Relaxed structures from a DFT study of a free-standing (001) film of 6 cation layers cut from antipolar orthorhombic (Pbca) ZrO2; indexed on a 10.1 × 5.3 × 5.1 Å cell, at -3% biaxial strain, bare

They can include metastable forms, forms that only their symmetry keeps from distorting, and reference structures, such as a clean host or a free molecule. Many lattices were held, and may come from another functional. Learned potentials proposed many of the starting structures, and made any amorphous part.

A bulk crystal (ZrO2), relaxed in r2SCAN+rVV10 with the lattice of the film's plane held:
{"group": "Pbca", "cell": {"a": 5.105, "b": 5.203, "c": 9.766}, "sites": [["O", "8c", 0.118, 0.6364, 0.2064], ["O", "8c", 0.2372, 0.0026, 0.9744], ["Zr", "8c", 0.0343, 0.2435, 0.6143]]}

A film (48 O and 24 Zr atoms), relaxed in r2SCAN+rVV10:
72
Lattice="5.1048 0 0 0 9.7664 0 0 0 30.8" pbc="T T F"
O 1.545 1.914 7.015
O 4.098 2.929 7.016
Zr 4.971 1.435 7.964
Zr 2.419 3.406 7.965
O 1.148 4.883 8.817
O 3.701 9.721 8.813
O 3.632 5.058 8.93
O 1.079 9.544 8.926
O 1 2.365 9.483
O 3.551 2.471 9.482
Zr 2.361 0.833 10.11
Zr 4.913 4.001 10.113
Zr 2.342 5.959 10.207
Zr 4.895 8.642 10.203
O 0.491 6.832 10.736
O 3.043 7.771 10.731
O 3.886 0.23 11.48
O 1.333 4.605 11.483
O 3.73 5.12 11.531
O 1.177 9.482 11.528
O 1.956 1.963 12.191
O 4.507 2.872 12.189
Zr 0.168 1.15 12.828
Zr 2.721 3.685 12.83
Zr 0.159 5.968 12.779
Zr 2.712 8.634 12.777
O 1.932 6.879 13.374
O 4.484 7.724 13.374
O 3.76 0.229 14.084
O 1.208 4.608 14.086
O 3.886 5.107 14.118
O 1.334 9.496 14.116
O 0.599 1.998 14.814
O 3.151 2.839 14.817
Zr 2.373 1.081 15.437
Zr 4.926 3.753 15.439
Zr 2.373 5.965 15.362
Zr 4.926 8.636 15.361
O 0.599 6.882 15.985
O 3.151 7.722 15.983
O 3.886 0.224 16.682
O 1.334 4.613 16.683
O 3.76 5.112 16.716
O 1.208 9.492 16.713
O 1.931 1.996 17.425
O 4.484 2.841 17.425
Zr 0.159 1.085 18.021
Zr 2.712 3.751 18.023
Zr 0.168 6.033 17.971
Zr 2.721 8.568 17.969
O 1.956 6.846 18.608
O 4.507 7.755 18.611
O 3.729 0.237 19.268
O 1.177 4.6 19.271
O 3.886 5.114 19.319
O 1.333 9.489 19.317
O 0.491 1.949 20.064
O 3.043 2.889 20.068
Zr 2.342 1.077 20.593
Zr 4.895 3.759 20.596
Zr 2.361 5.717 20.69
Zr 4.913 8.884 20.687
O 1 7.249 21.317
O 3.551 7.355 21.318
O 3.632 0.176 21.87
O 1.079 4.661 21.873
O 1.147 0.001 21.983
O 3.7 4.838 21.986
Zr 4.971 6.318 22.836
Zr 2.419 8.29 22.834
O 1.545 6.798 23.785
O 4.098 7.813 23.784

A film (48 O and 24 Zr atoms), relaxed in r2SCAN+rVV10:
72
Lattice="5.1048 0 0 0 9.7664 0 0 0 30.8" pbc="T T F"
O 3.23 2 6.991
O 0.677 2.896 6.992
Zr 4.842 1.454 7.979
Zr 2.29 3.441 7.98
O 1.071 5 8.904
O 3.559 4.995 8.901
O 1.007 9.665 8.901
O 3.623 9.661 8.903
O 1.115 2.417 9.468
O 3.667 2.477 9.468
Zr 2.364 0.875 10.138
Zr 4.917 4.018 10.138
Zr 2.337 5.98 10.234
Zr 4.889 8.68 10.234
O 0.523 6.892 10.803
O 3.076 7.769 10.801
O 3.899 0.259 11.518
O 1.347 4.634 11.517
O 3.752 5.14 11.534
O 1.199 9.52 11.534
O 1.965 1.999 12.212
O 4.517 2.893 12.21
Zr 0.173 6.003 12.805
Zr 2.725 8.656 12.805
Zr 0.182 1.176 12.857
Zr 2.735 3.718 12.857
O 1.941 6.907 13.416
O 4.493 7.751 13.417
O 3.771 0.256 14.113
O 1.218 4.635 14.113
O 3.896 5.133 14.137
O 1.343 9.524 14.137
O 0.612 2.026 14.839
O 3.164 2.865 14.84
Zr 2.384 5.993 15.39
Zr 4.936 8.663 15.389
Zr 2.385 1.109 15.464
Zr 4.938 3.781 15.463
O 0.612 6.908 16.015
O 3.164 7.747 16.015
O 3.898 0.251 16.709
O 1.345 4.638 16.708
O 3.773 5.136 16.739
O 1.22 9.519 16.738
O 1.944 2.022 17.45
O 4.496 2.866 17.449
Zr 0.171 1.112 18.047
Zr 2.724 3.776 18.047
Zr 0.18 6.059 17.996
Zr 2.733 8.595 17.996
O 1.968 6.872 18.634
O 4.519 7.781 18.637
O 3.742 0.262 19.294
O 1.189 4.625 19.295
O 3.898 5.138 19.342
O 1.345 9.514 19.342
O 0.504 1.974 20.089
O 3.056 2.913 20.091
Zr 2.355 1.102 20.619
Zr 4.908 3.785 20.619
Zr 2.373 5.743 20.712
Zr 4.926 8.909 20.711
O 1.012 7.273 21.341
O 3.565 7.379 21.342
O 3.644 0.199 21.895
O 1.092 4.686 21.896
O 1.161 0.023 22.008
O 3.713 4.862 22.008
Zr 4.984 6.341 22.859
Zr 2.432 8.311 22.859
O 1.558 6.818 23.808
O 4.11 7.833 23.809

A film (48 O and 24 Zr atoms), relaxed in r2SCAN+rVV10:
72
Lattice="5.1048 0 0 0 9.7664 0 0 0 29.3" pbc="T T F"
O 1.642 4.9 6.98
O 4.194 9.739 6.979
O 1.933 1.737 7.707
O 4.486 3.134 7.707
Zr 0.035 1.293 8.166
Zr 2.588 3.579 8.165
Zr 0.35 5.849 8.183
Zr 2.903 8.789 8.182
O 1.858 7.01 8.756
O 4.41 7.627 8.752
O 3.833 5.105 9.357
O 1.28 9.532 9.357
O 3.764 0.261 9.512
O 1.212 4.608 9.513
O 0.53 2.008 10.24
O 3.082 2.861 10.24
Zr 2.404 6.013 10.701
Zr 4.957 8.622 10.7
Zr 2.31 1.104 10.796
Zr 4.863 3.765 10.796
O 0.603 6.876 11.335
O 3.156 7.759 11.334
O 3.879 0.24 12.043
O 1.326 4.629 12.043
O 3.75 5.141 12.049
O 1.198 9.493 12.048
O 1.931 1.987 12.786
O 4.483 2.88 12.786
Zr 0.176 5.989 13.321
Zr 2.729 8.645 13.32
Zr 0.143 1.11 13.382
Zr 2.695 3.758 13.382
O 1.946 6.89 13.933
O 4.498 7.744 13.934
O 3.873 5.123 14.649
O 1.321 9.512 14.649
O 3.749 0.24 14.65
O 1.196 4.629 14.651
O 0.571 2.008 15.366
O 3.124 2.861 15.366
Zr 2.375 5.994 15.918
Zr 4.927 8.642 15.918
Zr 2.341 1.106 15.979
Zr 4.893 3.762 15.98
O 0.587 6.872 16.514
O 3.139 7.765 16.514
O 3.871 0.26 17.252
O 1.318 4.612 17.251
O 3.742 5.124 17.257
O 1.19 9.514 17.257
O 1.913 1.995 17.965
O 4.465 2.878 17.965
Zr 0.205 5.989 18.504
Zr 2.758 8.651 18.505
Zr 0.112 1.133 18.599
Zr 2.664 3.742 18.599
O 1.986 6.894 19.06
O 4.539 7.747 19.06
O 3.856 5.147 19.787
O 1.304 9.494 19.788
O 3.788 0.224 19.943
O 1.235 4.651 19.943
O 0.657 2.13 20.547
O 3.209 2.746 20.545
Zr 2.164 0.968 21.118
Zr 4.717 3.908 21.117
Zr 2.479 6.178 21.135
Zr 5.032 8.464 21.135
O 0.582 6.624 21.593
O 3.134 8.019 21.593
O 0.873 0.019 22.321
O 3.426 4.857 22.32
